Relaxed structures from a DFT study of these cases:
- Al on In's site with added H near the interface of amorphous HfO2 on amorphous In2O3
- Al on In's site near the interface of amorphous HfO2 on amorphous In2O3

They can include metastable forms and reference structures, such as a clean host or a free molecule. Learned potentials proposed many of the starting structures, and made any amorphous part.

A periodic cell (AlHHf40In51O158, net moment 1 μB), relaxed in r2SCAN:
251
Lattice="11 0 0 0 11 0 0 0 26.2338" pbc="T T T"
O 10.899 9.506 0.016
Hf 5.398 5.53 0.204
O 5.861 9.511 0.221
O 10.998 4.584 0.34
O 9.528 7.203 0.286
Hf 7.736 8.214 0.252
O 1.104 0.851 0.543
In 9.847 0.252 0.617
O 3.8 6.574 0.624
O 7.747 0.886 0.721
In 1.726 5.767 0.742
O 2.734 3.723 0.973
O 2.818 9.694 1.133
In 5.764 0.381 1.382
In 0.774 2.928 1.359
In 4.405 8.386 1.536
O 3.805 1.304 1.58
O 8.666 9.418 1.705
O 9.924 2.012 1.846
O 6.538 7.464 1.832
In 7.956 2.894 1.984
O 5.576 4.714 1.996
In 10.655 8.428 1.966
O 1.403 7.334 2.2
In 2.158 0.187 2.461
O 6.121 2.09 2.602
In 4.225 3.129 2.648
O 0.974 4.797 2.823
O 8.311 4.791 2.847
O 0.201 10.276 3.092
O 5.648 10.189 3.195
O 1.37 1.998 3.252
In 6.594 5.926 3.381
In 7.453 9.059 3.388
O 4.217 7.595 3.499
In 10.137 5.427 3.588
In 2.377 6.538 3.845
O 9.828 7.546 3.752
In 10.303 1.457 3.877
O 8.271 2.03 4.045
O 3.497 4.548 4.11
In 6.361 0.948 4.539
O 2.683 10.618 4.519
O 4.375 2.005 4.611
In 1.585 3.653 4.587
O 7.043 7.5 4.688
O 10.445 3.471 4.791
In 4.224 9.097 4.981
O 7.875 10.409 4.951
In 0.794 9.69 5.073
O 6.429 4.89 5.289
O 2.231 8.13 5.385
In 8.309 3.553 5.53
O 1.259 5.648 5.492
O 9.155 5.524 5.587
O 10.693 0.559 5.699
In 4.757 3.718 5.769
In 8.947 7.563 5.788
In 3.249 0.924 6.15
O 6.753 2.309 6.216
O 5.099 10.687 6.209
O 1.879 2.642 6.396
O 10.338 8.994 6.489
In 8.948 10.656 6.681
In 6.065 6.375 6.825
O 4.608 7.966 6.85
In 10.747 4.967 6.872
In 2.624 6.78 7.037
O 4.177 5.268 7.108
O 7.437 8.024 7.262
In 0.339 1.718 7.476
O 4.242 2.427 7.462
O 9.613 3.209 7.479
O 1.914 10.969 7.611
In 6.064 1.493 7.958
In 5.722 9.409 8.03
O 1.502 5.105 8.105
O 9.923 6.502 8.099
O 7.461 10.853 8.271
O 10.181 0.229 8.358
In 2.938 3.695 8.501
O 7.184 5.354 8.51
In 0.436 9.431 8.507
O 1.646 7.774 8.581
O 4.746 0.149 9.035
In 8.163 7.331 9.103
O 1.461 2.262 9.306
In 8.714 3.685 9.406
In 0.465 6.247 9.537
In 2.655 0.458 9.62
O 6.623 2.55 9.65
O 9.655 8.945 9.65
O 6.201 8.302 9.748
In 8.849 10.963 9.993
O 4.014 4.451 10.067
O 10.47 4.508 10.15
In 6.017 4.638 10.103
O 1.352 10.065 10.43
O 9.4 1.921 10.649
In 5.367 0.941 10.946
In 0.378 2.883 11.109
O 8.496 6.927 11.052
O 3.448 1.536 11.276
O 3.592 7.418 11.284
Al 5.306 8.036 11.288
O 7.718 4.278 11.362
O 0.647 7.049 11.448
O 4.672 9.887 11.382
O 5.767 6.198 11.566
In 9.878 8.25 11.751
In 2.056 8.662 11.786
O 1.826 4.384 11.873
In 3.695 5.426 11.946
O 8.962 10.159 11.994
O 6.972 0.841 12.132
H 4.294 9.904 12.282
In 8.243 2.58 12.421
In 7.63 6.035 12.67
O 0.859 1.55 12.799
O 10.2 3.674 12.936
In 0.217 5.475 12.916
O 5.977 8.411 13.021
In 2.882 2.49 13.083
O 4.548 3.739 13.068
O 0.321 9.089 13.227
In 7.213 10.089 13.315
In 10.393 10.933 13.376
O 9.568 6.885 13.467
O 3.233 9.118 13.513
O 9.203 1.517 14.01
O 7.111 3.247 14.139
O 4.011 6.084 14.15
O 1.579 3.852 14.4
O 3.636 1.061 14.539
Hf 0.064 2.608 14.628
O 6.826 5.858 14.564
O 8.838 9.354 14.648
O 0.836 6.403 14.721
Hf 4.532 8.058 14.716
Hf 5.44 4.249 14.798
In 2.24 10.457 14.765
O 6.861 0.29 15.096
Hf 10.482 7.969 15.121
O 0.47 0.509 15.186
Hf 2.47 5.482 15.529
Hf 7.925 2.151 15.654
O 9.6 3.583 15.665
O 6.262 8.383 15.69
O 1.243 8.822 15.685
O 3.635 3.829 15.921
O 3.882 9.75 16.037
Hf 4.898 0.614 16.159
O 5.908 2.564 16.297
O 9.261 6.494 16.279
O 3.401 7.192 16.315
Hf 7.189 6.784 16.424
Hf 8.087 10.019 16.49
O 9.128 0.771 16.599
O 0.841 2.441 16.653
O 5.723 5.345 16.695
O 10.04 9.278 16.902
Hf 9.383 4.695 17.315
Hf 0.094 0.73 17.407
O 1.797 5.057 17.377
Hf 2.296 8.521 17.373
O 6.248 10.686 17.442
O 8.028 3.186 17.531
O 3.638 1.144 17.597
Hf 2.57 3.091 17.638
O 7.774 8.328 17.731
O 1.527 10.379 17.884
Hf 6.239 3.975 18.013
O 0.709 7.468 18.131
O 7.661 5.596 18.249
O 4.402 3.407 18.549
O 10.633 4.442 18.783
Hf 9.963 8.584 18.834
O 8.492 10.321 18.803
O 10.08 1.536 19.026
O 1.506 1.634 18.966
Hf 6.566 9.648 19.105
O 3.195 9.002 19.207
Hf 2.931 0.119 19.38
Hf 1.237 5.808 19.375
O 5.835 7.816 19.42
O 2.135 3.862 19.62
O 3.179 6.228 19.613
O 9.058 7.173 19.896
O 4.976 10.717 19.882
Hf 0.248 2.901 20.124
O 6.124 4.465 20.086
Hf 7.14 6.387 20.244
O 10.525 9.879 20.247
Hf 8.941 0.569 20.407
Hf 4.091 3.636 20.514
O 7.209 1.769 20.567
Hf 4.04 7.635 20.563
O 0.51 7.406 20.654
O 3.667 1.671 20.785
O 7.189 10.207 21.036
O 0.31 4.899 21.177
O 1.953 10.699 21.209
O 9.589 2.46 21.317
O 8.443 5.107 21.289
Hf 5.634 0.744 21.527
O 5.494 6.635 21.594
Hf 7.463 3.453 21.812
Hf 9.898 6.515 21.848
Hf 0.862 9.068 21.76
O 1.1 2.44 21.977
O 3.208 4.697 21.96
O 7.82 7.567 21.986
O 5.386 2.827 22.132
O 2.782 7.992 22.095
O 9.329 0.093 22.346
O 10.02 8.507 22.652
O 4.269 10.882 22.708
Hf 2.492 1.035 22.811
Hf 8.048 9.537 22.875
Hf 1.32 4.426 23.016
O 6.498 4.742 23.213
Hf 10.245 1.746 23.259
O 0.564 6.407 23.266
O 6.79 0.279 23.48
O 8.221 2.713 23.468
Hf 6.607 6.748 23.458
Hf 4.454 4.376 23.581
O 6.186 8.779 23.646
O 0.826 0.548 23.784
O 3 2.799 23.799
O 9.079 6.287 23.901
O 1.171 8.987 23.851
O 10.743 3.624 23.97
Hf 2.654 7.283 24.079
O 4.668 6.367 24.154
O 2.539 5.218 24.442
Hf 5.055 10.276 24.531
Hf 10.473 7.864 24.717
O 3.156 0.407 24.846
O 8.594 9.027 24.803
O 3.551 8.898 24.921
O 9.379 1.077 24.987
Hf 7.45 1.743 25.079
In 9.399 4.723 25.288
O 5.5 1.122 25.549
O 4.959 3.851 25.482
O 6.888 6.579 25.557
O 1.285 7.34 25.638
Hf 1.815 10.074 25.582
In 3.532 2.225 25.865
O 7.879 3.539 26.112

A periodic cell (AlHHf40In51O158, net moment 1 μB), relaxed in r2SCAN:
251
Lattice="11 0 0 0 11 0 0 0 26.2338" pbc="T T T"
O 10.892 9.511 0.015
Hf 7.708 8.17 0.229
O 5.844 9.514 0.238
Hf 5.477 5.576 0.273
O 9.516 7.188 0.283
O 10.959 4.584 0.41
O 3.797 6.546 0.527
In 9.834 0.253 0.634
O 1.068 0.865 0.552
O 7.739 0.874 0.728
In 1.741 5.734 0.709
O 2.702 3.719 0.983
O 2.793 9.727 1.119
In 5.731 0.392 1.378
In 0.753 2.919 1.389
In 4.322 8.354 1.465
O 3.779 1.319 1.582
O 6.417 7.264 1.626
O 8.654 9.363 1.682
O 9.895 2.008 1.882
In 10.7 8.389 1.927
In 7.931 2.915 2.021
O 5.53 4.683 2.046
O 1.495 7.346 2.134
In 2.128 0.196 2.464
O 6.1 2.08 2.612
In 4.185 3.125 2.683
O 1.007 4.831 2.877
O 8.234 4.792 2.971
O 0.179 10.257 3.077
O 5.605 10.214 3.204
O 1.357 2.004 3.278
In 6.467 5.981 3.415
O 4.239 7.547 3.44
In 7.463 9.237 3.352
In 10.124 5.383 3.593
In 2.344 6.51 3.834
O 10.021 7.504 3.759
In 10.271 1.463 3.913
O 8.236 2.055 4.079
O 3.485 4.556 4.172
O 7.136 7.607 4.493
O 2.665 10.602 4.503
In 6.324 1.003 4.561
O 4.34 2.037 4.634
In 1.565 3.649 4.65
O 10.419 3.477 4.751
In 4.22 9.09 4.897
O 7.879 10.487 4.952
In 0.777 9.646 5.054
O 2.224 8.103 5.343
O 6.392 5.043 5.378
In 8.283 3.621 5.515
O 1.274 5.629 5.578
In 8.939 7.577 5.644
O 10.688 0.517 5.706
O 9.196 5.54 5.661
In 4.773 3.757 5.809
In 3.197 0.909 6.139
O 6.68 2.432 6.22
O 5.082 10.714 6.17
O 1.819 2.598 6.441
O 10.36 8.931 6.503
O 4.603 7.954 6.706
In 8.971 10.592 6.687
In 10.736 4.991 6.985
In 2.611 6.761 7.025
In 6.025 6.387 7.071
O 7.55 7.944 7.181
O 4.178 5.239 7.261
In 0.305 1.629 7.534
O 4.203 2.386 7.456
O 9.627 3.169 7.457
O 1.872 10.928 7.615
In 6.011 1.45 7.904
In 5.708 9.397 7.923
O 7.396 10.824 8.127
O 1.523 5.047 8.151
O 10.066 6.493 8.318
O 10.111 0.142 8.419
In 2.93 3.63 8.522
O 7.275 5.241 8.584
In 0.387 9.303 8.57
O 1.769 7.724 8.685
O 4.699 0.056 9.016
In 8.236 7.239 9.076
O 5.976 7.801 9.244
O 1.463 2.209 9.377
In 8.657 3.552 9.358
In 2.647 0.396 9.613
O 6.621 2.493 9.618
In 0.647 6.072 9.728
O 9.567 8.873 9.695
H 3.631 8.07 9.961
In 8.623 10.848 10.008
In 5.987 4.619 10.122
O 4.014 4.187 10.184
O 10.349 4.439 10.153
O 1.282 10.066 10.423
O 9.275 1.877 10.663
In 5.557 0.842 10.878
O 3.874 8.303 10.871
O 6.585 9.967 10.885
In 0.299 2.842 11.113
Al 5.856 8.13 11.062
O 7.774 7.476 11.179
O 3.578 1.171 11.366
O 7.653 4.387 11.43
O 1.648 4.789 11.515
O 5.516 6.219 11.505
O 0.536 7.219 11.463
In 9.687 8.293 11.785
In 1.991 8.748 11.844
In 3.646 5.295 11.981
O 9.009 10.294 12.041
O 6.739 1.21 12.496
In 8.247 2.675 12.475
In 7.431 6.079 12.719
O 0.932 1.56 12.778
O 10.227 3.674 12.919
In 0.152 5.529 12.898
O 5.851 8.508 12.93
In 3.016 2.233 13.08
O 4.505 3.695 13.148
In 7.123 10.215 13.145
O 9.414 6.81 13.329
O 0.24 9.038 13.304
O 3.187 9.11 13.49
In 10.333 10.891 13.512
O 3.579 6.259 13.871
O 9.26 1.581 14.043
O 1.663 3.874 14.176
O 7.269 3.459 14.303
O 6.301 6.043 14.479
Hf 4.58 8.004 14.526
O 3.672 0.985 14.611
Hf 0.152 2.629 14.585
O 8.847 9.374 14.601
O 0.631 6.295 14.816
In 2.248 10.4 14.797
Hf 5.449 4.136 14.885
O 6.909 0.283 15.119
Hf 10.432 7.975 15.129
O 0.516 0.515 15.188
Hf 2.404 5.485 15.456
O 6.293 8.453 15.57
Hf 7.988 2.096 15.679
O 9.724 3.546 15.716
O 1.223 8.775 15.705
O 3.614 3.857 15.904
O 9.039 6.427 16.134
O 3.871 9.695 16.07
Hf 4.944 0.549 16.2
O 3.463 7.111 16.242
O 5.925 2.505 16.304
Hf 7.064 6.811 16.433
Hf 8.06 9.939 16.459
O 9.188 0.681 16.61
O 0.979 2.454 16.579
O 5.767 5.228 16.721
O 9.921 8.992 16.903
Hf 9.369 4.716 17.279
Hf 2.41 8.499 17.308
Hf 0.156 0.809 17.41
O 1.815 5.052 17.359
O 8.083 3.157 17.528
O 6.304 10.726 17.488
O 3.652 1.104 17.613
Hf 2.619 3.121 17.643
O 7.526 8.314 17.703
O 1.428 10.325 17.922
Hf 6.308 3.917 18.079
O 0.807 7.444 18.094
O 7.658 5.582 18.283
O 4.447 3.379 18.561
O 10.642 4.465 18.743
O 8.578 10.221 18.827
O 1.519 1.656 18.947
Hf 10.175 8.602 18.932
O 10.09 1.565 19.017
Hf 6.609 9.642 19.124
O 3.216 9.01 19.17
Hf 1.271 5.812 19.327
Hf 2.944 0.117 19.381
O 5.824 7.844 19.478
O 2.161 3.875 19.615
O 3.205 6.237 19.602
O 9.074 7.251 19.859
O 4.985 10.709 19.903
Hf 0.252 2.936 20.115
O 6.146 4.464 20.113
Hf 7.16 6.41 20.227
O 10.586 9.974 20.334
Hf 8.975 0.56 20.407
Hf 4.115 3.648 20.528
O 7.232 1.792 20.557
O 0.496 7.501 20.575
Hf 4.04 7.652 20.563
O 3.68 1.683 20.783
O 7.22 10.241 21.045
O 0.321 4.941 21.141
O 2.001 10.712 21.226
O 9.609 2.481 21.32
O 8.466 5.139 21.276
Hf 5.656 0.761 21.524
O 5.491 6.619 21.566
Hf 7.483 3.478 21.815
Hf 9.921 6.55 21.832
Hf 0.9 9.103 21.801
O 1.118 2.474 21.966
O 3.225 4.711 21.963
O 7.829 7.588 21.978
O 5.405 2.834 22.136
O 2.791 8.03 22.099
O 9.319 0.135 22.369
O 10.03 8.535 22.653
O 4.289 10.923 22.725
Hf 2.516 1.074 22.808
Hf 8.057 9.564 22.887
Hf 1.34 4.461 22.992
O 6.505 4.763 23.2
O 0.647 6.468 23.175
Hf 10.258 1.78 23.268
Hf 6.556 6.782 23.405
O 6.807 0.302 23.505
O 8.241 2.752 23.487
Hf 4.469 4.402 23.604
O 6.175 8.815 23.628
O 0.842 0.571 23.774
O 3.027 2.824 23.8
O 9.193 6.289 23.883
O 1.172 9.013 23.878
O 10.776 3.66 23.976
O 4.635 6.416 24.08
Hf 2.647 7.295 24.086
O 2.531 5.224 24.451
Hf 5.053 10.302 24.54
Hf 10.47 7.876 24.712
O 8.581 9.021 24.805
O 3.161 0.451 24.855
O 3.536 8.93 24.935
O 9.398 1.111 25.006
Hf 7.463 1.761 25.093
In 9.405 4.737 25.298
O 6.932 6.55 25.448
O 4.978 3.907 25.507
O 5.504 1.151 25.558
O 1.245 7.296 25.619
Hf 1.8 10.134 25.569
In 3.557 2.273 25.87
O 7.88 3.56 26.148

A periodic cell (AlHHf40In51O158, charge +3), relaxed in r2SCAN:
251
Lattice="11 0 0 0 11 0 0 0 26.2338" pbc="T T T"
O 10.901 9.524 0.034
Hf 5.377 5.516 0.167
O 9.519 7.233 0.313
Hf 7.733 8.245 0.252
O 5.845 9.518 0.262
O 10.948 4.594 0.399
In 9.817 0.256 0.604
O 1.101 0.861 0.559
O 3.783 6.56 0.634
O 7.724 0.917 0.726
In 1.699 5.763 0.74
O 2.716 3.732 0.984
O 2.802 9.693 1.161
In 5.746 0.394 1.389
In 0.763 2.921 1.359
In 4.385 8.378 1.49
O 3.795 1.315 1.587
O 8.673 9.466 1.711
O 9.926 2.003 1.856
O 6.601 7.514 1.908
In 7.955 2.858 1.973
O 5.564 4.733 1.986
In 10.639 8.437 1.958
O 1.369 7.327 2.223
In 2.153 0.192 2.465
O 6.11 2.106 2.634
In 4.211 3.142 2.641
O 0.977 4.803 2.867
O 8.25 4.659 3.121
O 0.206 10.255 3.142
O 5.647 10.201 3.235
O 1.365 1.991 3.276
In 6.521 5.956 3.387
In 7.444 9.036 3.368
O 4.229 7.557 3.466
In 10.143 5.431 3.622
O 9.742 7.522 3.726
In 2.373 6.5 3.827
In 10.325 1.408 3.873
O 8.286 1.876 4.038
O 3.478 4.548 4.135
In 6.356 0.919 4.519
O 2.695 10.573 4.514
O 4.326 2.003 4.6
In 1.562 3.634 4.618
O 10.409 3.47 4.78
O 6.98 7.513 4.761
In 4.242 9.076 4.92
O 7.857 10.276 5.017
In 0.828 9.642 5.094
In 8.259 3.6 5.305
O 6.381 4.921 5.279
O 2.266 8.081 5.393
O 1.232 5.625 5.531
O 10.743 0.515 5.71
O 9.146 5.543 5.711
In 8.894 7.591 5.74
In 4.747 3.709 5.753
In 3.21 0.913 6.109
O 6.721 2.386 6.135
O 5.111 10.723 6.15
O 1.842 2.606 6.432
O 10.365 8.907 6.508
In 9.029 10.643 6.643
In 6.077 6.365 6.804
O 4.656 7.98 6.83
In 10.729 4.891 6.939
In 2.596 6.697 7.014
O 4.21 5.26 7.147
O 4.237 2.39 7.426
O 7.453 7.927 7.434
In 0.347 1.606 7.535
O 9.66 3.077 7.473
O 1.92 10.905 7.586
In 6.051 1.456 7.824
In 5.801 9.459 7.816
O 1.535 5.001 8.105
O 7.471 10.867 8.095
O 10.173 6.475 8.243
O 10.199 0.061 8.405
In 2.934 3.588 8.491
O 7.201 5.32 8.572
In 0.415 9.216 8.569
O 1.804 7.654 8.693
O 4.736 0.092 8.973
In 8.412 7.072 9.107
In 8.678 3.447 9.33
O 1.481 2.179 9.364
In 2.653 0.362 9.585
O 6.644 2.459 9.563
In 0.694 5.99 9.734
O 9.596 8.797 9.725
O 5.982 8.8 9.905
In 8.762 10.805 9.971
O 4.002 4.229 10.125
O 10.336 4.399 10.075
In 5.987 4.519 10.091
H 3.077 7.465 10.087
O 1.349 9.979 10.398
O 9.327 1.793 10.635
O 6.685 9.907 10.635
In 5.536 0.859 10.801
O 3.362 7.427 11.027
In 0.325 2.865 11.109
O 7.83 7.273 11.196
O 3.582 1.159 11.321
O 7.698 4.22 11.321
Al 6.075 7.774 11.394
O 1.628 4.721 11.486
O 5.625 6.076 11.532
O 0.424 7.127 11.456
In 9.657 8.235 11.844
In 3.61 5.386 11.926
In 1.878 8.664 11.906
O 8.934 10.221 12.054
O 6.791 0.992 12.359
In 8.255 2.52 12.419
O 0.954 1.612 12.766
In 7.703 5.701 12.804
O 10.166 3.687 12.881
O 5.811 8.606 12.909
In 3.018 2.248 13.039
In 0.213 5.492 12.958
O 4.474 3.714 13.069
O 0.192 9.011 13.296
O 9.444 6.757 13.389
In 7.151 10.16 13.362
O 3.144 9.131 13.469
In 10.294 10.854 13.546
O 3.74 6.203 13.948
O 9.253 1.565 14.026
O 7.226 3.421 14.152
O 1.579 3.965 14.18
O 6.507 5.975 14.454
O 3.682 1.016 14.579
Hf 0.125 2.649 14.581
Hf 4.481 8.073 14.614
O 8.845 9.397 14.651
Hf 5.41 4.197 14.818
O 0.7 6.387 14.811
In 2.249 10.457 14.8
O 6.914 0.334 15.139
O 0.503 0.545 15.162
Hf 10.443 7.984 15.2
Hf 2.424 5.507 15.488
O 6.257 8.459 15.494
Hf 7.975 2.174 15.662
O 9.67 3.599 15.674
O 1.206 8.851 15.716
O 3.593 3.856 15.865
O 3.87 9.736 16.047
Hf 4.929 0.614 16.209
O 5.916 2.581 16.237
O 9.095 6.481 16.177
O 3.42 7.184 16.249
Hf 7.082 6.844 16.391
Hf 8.077 10.022 16.539
O 9.18 0.765 16.606
O 0.936 2.488 16.564
O 5.717 5.312 16.668
O 9.926 9.061 16.946
Hf 9.355 4.747 17.296
Hf 0.142 0.84 17.425
O 1.823 5.081 17.369
Hf 2.361 8.546 17.357
O 8.04 3.208 17.509
O 6.284 10.776 17.489
O 3.628 1.142 17.598
Hf 2.592 3.136 17.643
O 7.469 8.361 17.669
O 1.432 10.362 17.935
Hf 6.264 4 18.037
O 0.786 7.468 18.107
O 7.632 5.632 18.251
O 4.423 3.421 18.532
O 10.633 4.489 18.745
O 8.542 10.252 18.815
O 1.502 1.688 18.932
O 10.075 1.582 19.021
Hf 10.158 8.622 18.968
Hf 6.568 9.663 19.133
O 3.207 9.027 19.195
Hf 2.93 0.141 19.398
Hf 1.263 5.831 19.352
O 5.81 7.863 19.515
O 2.142 3.893 19.614
O 3.199 6.249 19.626
O 9.037 7.277 19.865
O 4.966 10.746 19.891
Hf 0.233 2.957 20.124
O 6.122 4.503 20.089
Hf 7.133 6.431 20.254
Hf 8.944 0.585 20.41
O 10.557 9.996 20.351
Hf 4.095 3.674 20.507
O 7.21 1.805 20.564
O 0.471 7.522 20.598
Hf 4.032 7.657 20.603
O 3.662 1.706 20.778
O 7.196 10.246 21.044
O 0.312 4.964 21.149
O 1.987 10.72 21.218
O 9.584 2.5 21.317
O 8.45 5.154 21.28
Hf 5.633 0.783 21.523
O 5.479 6.637 21.636
Hf 7.474 3.49 21.812
Hf 0.879 9.126 21.826
Hf 9.888 6.571 21.851
O 1.095 2.485 21.965
O 3.204 4.721 21.958
O 7.818 7.595 21.996
O 5.385 2.868 22.124
O 2.761 8.016 22.126
O 9.286 0.151 22.366
O 10.014 8.551 22.677
O 4.273 10.92 22.719
Hf 2.492 1.075 22.808
Hf 8.041 9.575 22.891
Hf 1.315 4.467 23.001
O 6.511 4.762 23.235
O 0.556 6.452 23.241
Hf 10.24 1.78 23.259
O 6.783 0.311 23.496
O 8.223 2.762 23.483
Hf 6.609 6.767 23.473
Hf 4.456 4.39 23.565
O 0.812 0.556 23.741
O 6.189 8.802 23.673
O 3 2.823 23.798
O 9.073 6.318 23.917
O 1.172 9.003 23.897
O 10.755 3.657 23.978
Hf 2.651 7.298 24.109
O 4.673 6.367 24.2
O 2.524 5.237 24.441
Hf 5.045 10.303 24.529
Hf 10.463 7.887 24.733
O 3.136 0.426 24.847
O 8.598 9.07 24.827
O 9.37 1.123 24.999
O 3.553 8.911 24.962
Hf 7.433 1.771 25.071
In 9.392 4.722 25.276
O 4.955 3.832 25.465
O 5.487 1.126 25.563
O 6.872 6.609 25.596
Hf 1.814 10.096 25.603
O 1.264 7.33 25.652
In 3.52 2.237 25.861
O 7.864 3.572 26.144

A periodic cell (AlHHf40In51O158, charge +2, net moment 1 μB), relaxed in r2SCAN:
251
Lattice="11 0 0 0 11 0 0 0 26.2338" pbc="T T T"
O 10.899 9.525 0.031
Hf 5.405 5.552 0.198
Hf 7.72 8.234 0.233
O 5.847 9.536 0.244
O 9.514 7.223 0.295
O 10.946 4.599 0.42
In 9.823 0.259 0.61
O 1.09 0.866 0.557
O 3.784 6.575 0.596
O 7.728 0.911 0.729
In 1.713 5.763 0.735
O 2.707 3.738 0.983
O 2.805 9.714 1.149
In 5.733 0.407 1.379
In 0.762 2.921 1.371
In 4.369 8.382 1.499
O 3.783 1.327 1.584
O 8.66 9.428 1.7
O 6.517 7.457 1.809
O 9.917 2.004 1.861
In 10.654 8.422 1.948
In 7.946 2.872 1.99
O 5.537 4.724 2
O 1.412 7.346 2.189
In 2.144 0.194 2.471
O 6.098 2.103 2.627
In 4.194 3.138 2.662
O 1.001 4.825 2.882
O 8.239 4.697 3.067
O 0.191 10.262 3.121
O 5.602 10.206 3.209
O 1.365 1.999 3.277
In 7.402 9.081 3.327
In 6.502 5.949 3.388
O 4.207 7.555 3.468
In 10.133 5.398 3.606
O 9.85 7.503 3.731
In 2.346 6.503 3.836
In 10.302 1.417 3.878
O 8.262 1.936 4.049
O 3.481 4.535 4.163
In 6.344 0.935 4.528
O 2.671 10.578 4.517
O 4.334 1.989 4.62
In 1.554 3.639 4.641
O 7.021 7.535 4.635
O 10.407 3.457 4.745
In 4.218 9.068 4.933
O 7.857 10.346 4.946
In 0.793 9.644 5.085
O 6.389 4.944 5.316
In 8.277 3.589 5.394
O 2.226 8.087 5.382
O 1.242 5.62 5.561
O 10.697 0.515 5.708
O 9.167 5.534 5.679
In 8.895 7.578 5.68
In 4.765 3.694 5.782
In 3.195 0.896 6.129
O 6.702 2.379 6.173
O 5.077 10.688 6.194
O 1.831 2.598 6.441
O 10.343 8.913 6.5
In 8.974 10.608 6.643
O 4.615 7.928 6.769
In 6.055 6.343 6.894
In 10.712 4.969 6.982
In 2.606 6.719 7.023
O 4.191 5.218 7.192
O 7.488 7.915 7.264
O 9.626 3.134 7.448
In 0.311 1.621 7.524
O 4.216 2.357 7.455
O 1.877 10.906 7.598
In 6.021 1.391 7.843
In 5.719 9.381 7.932
O 1.52 5.031 8.131
O 7.421 10.809 8.078
O 10.062 6.491 8.31
O 10.145 0.103 8.395
In 2.927 3.611 8.493
O 7.221 5.296 8.574
In 0.38 9.257 8.568
O 1.759 7.683 8.678
O 4.7 0.041 9.04
In 8.249 7.22 9.103
In 8.663 3.523 9.333
O 1.466 2.191 9.355
O 5.993 8.079 9.512
In 2.639 0.38 9.595
O 6.608 2.478 9.559
In 0.64 6.038 9.729
O 9.567 8.852 9.727
In 8.724 10.863 9.991
O 3.999 4.243 10.135
O 10.361 4.396 10.083
In 5.982 4.562 10.096
H 3.177 7.491 10.096
O 1.33 10.003 10.409
O 9.315 1.847 10.636
In 5.509 0.988 10.833
O 6.779 10.254 10.78
O 3.412 7.466 11.045
In 0.333 2.866 11.109
O 7.83 7.353 11.248
Al 6.011 7.806 11.241
O 3.546 1.238 11.332
O 7.705 4.259 11.332
O 1.632 4.735 11.511
O 0.434 7.152 11.464
O 5.648 6.072 11.589
In 9.668 8.268 11.839
In 3.618 5.396 11.926
In 1.888 8.68 11.895
O 9.001 10.267 12.084
O 6.764 1.083 12.444
In 8.293 2.577 12.438
O 0.933 1.593 12.781
In 7.637 5.813 12.766
O 5.786 8.614 12.823
O 10.196 3.689 12.899
In 0.203 5.508 12.95
In 2.993 2.293 13.075
O 4.487 3.727 13.09
O 0.218 9.013 13.313
In 7.159 10.155 13.287
O 9.451 6.772 13.392
O 3.153 9.16 13.456
In 10.336 10.875 13.551
O 3.692 6.242 13.918
O 9.267 1.575 14.045
O 7.237 3.405 14.184
O 1.617 3.933 14.183
O 6.475 5.973 14.461
O 3.681 1.03 14.585
Hf 0.13 2.654 14.594
Hf 4.503 8.075 14.554
O 8.854 9.384 14.641
Hf 5.435 4.173 14.829
O 0.692 6.356 14.828
In 2.258 10.459 14.799
O 6.923 0.314 15.122
O 0.519 0.55 15.189
Hf 10.444 7.978 15.183
O 6.278 8.457 15.447
Hf 2.439 5.512 15.48
Hf 7.985 2.15 15.671
O 9.679 3.595 15.689
O 1.217 8.844 15.716
O 3.609 3.86 15.875
O 3.883 9.734 16.037
Hf 4.939 0.606 16.199
O 9.077 6.47 16.169
O 3.45 7.182 16.234
O 5.925 2.561 16.256
Hf 7.071 6.839 16.38
Hf 8.078 10 16.51
O 9.19 0.741 16.613
O 0.944 2.498 16.58
O 5.732 5.292 16.68
O 9.919 9.027 16.942
Hf 9.357 4.749 17.296
Hf 2.387 8.543 17.337
Hf 0.153 0.842 17.428
O 1.845 5.087 17.37
O 8.054 3.199 17.519
O 6.3 10.784 17.483
O 3.633 1.133 17.594
Hf 2.607 3.139 17.642
O 7.439 8.362 17.651
O 1.428 10.354 17.942
Hf 6.279 3.984 18.048
O 0.812 7.468 18.102
O 7.638 5.628 18.259
O 4.436 3.406 18.543
O 10.645 4.495 18.74
O 8.559 10.237 18.819
O 1.513 1.686 18.94
O 10.082 1.588 19.022
Hf 10.187 8.627 18.964
Hf 6.581 9.672 19.124
O 3.224 9.03 19.184
Hf 1.278 5.834 19.343
Hf 2.94 0.143 19.395
O 5.822 7.875 19.52
O 2.153 3.895 19.615
O 3.213 6.25 19.626
O 9.054 7.283 19.851
O 4.978 10.755 19.889
Hf 0.243 2.962 20.122
O 6.132 4.503 20.095
Hf 7.147 6.436 20.239
Hf 8.957 0.584 20.409
O 10.572 10.006 20.354
Hf 4.105 3.678 20.515
O 7.222 1.813 20.562
O 0.485 7.531 20.589
Hf 4.041 7.665 20.597
O 3.669 1.711 20.783
O 7.205 10.257 21.042
O 0.319 4.969 21.145
O 2 10.724 21.221
O 9.595 2.506 21.317
O 8.459 5.162 21.276
Hf 5.644 0.789 21.523
O 5.487 6.635 21.619
Hf 7.482 3.497 21.811
Hf 9.901 6.577 21.843
Hf 0.891 9.131 21.824
O 1.105 2.494 21.967
O 3.212 4.727 21.962
O 7.827 7.605 21.984
O 5.395 2.869 22.125
O 2.774 8.028 22.123
O 9.296 0.16 22.367
O 10.022 8.557 22.668
O 4.281 10.931 22.719
Hf 2.504 1.086 22.808
Hf 8.047 9.583 22.887
Hf 1.323 4.477 22.999
O 6.514 4.769 23.227
O 0.581 6.468 23.22
Hf 10.248 1.792 23.261
Hf 6.603 6.777 23.448
O 6.792 0.317 23.499
O 8.231 2.766 23.482
Hf 4.463 4.407 23.577
O 0.823 0.57 23.747
O 6.19 8.813 23.659
O 3.014 2.833 23.8
O 9.106 6.319 23.901
O 1.174 9.015 23.895
O 10.763 3.671 23.983
Hf 2.655 7.308 24.108
O 4.67 6.392 24.17
O 2.529 5.244 24.443
Hf 5.051 10.313 24.532
Hf 10.466 7.893 24.725
O 3.145 0.445 24.849
O 8.598 9.07 24.817
O 9.382 1.129 25
O 3.55 8.929 24.953
Hf 7.447 1.779 25.078
In 9.398 4.744 25.291
O 4.959 3.875 25.484
O 6.898 6.595 25.546
O 5.492 1.153 25.557
O 1.256 7.323 25.639
Hf 1.813 10.119 25.596
In 3.532 2.262 25.863
O 7.873 3.575 26.145
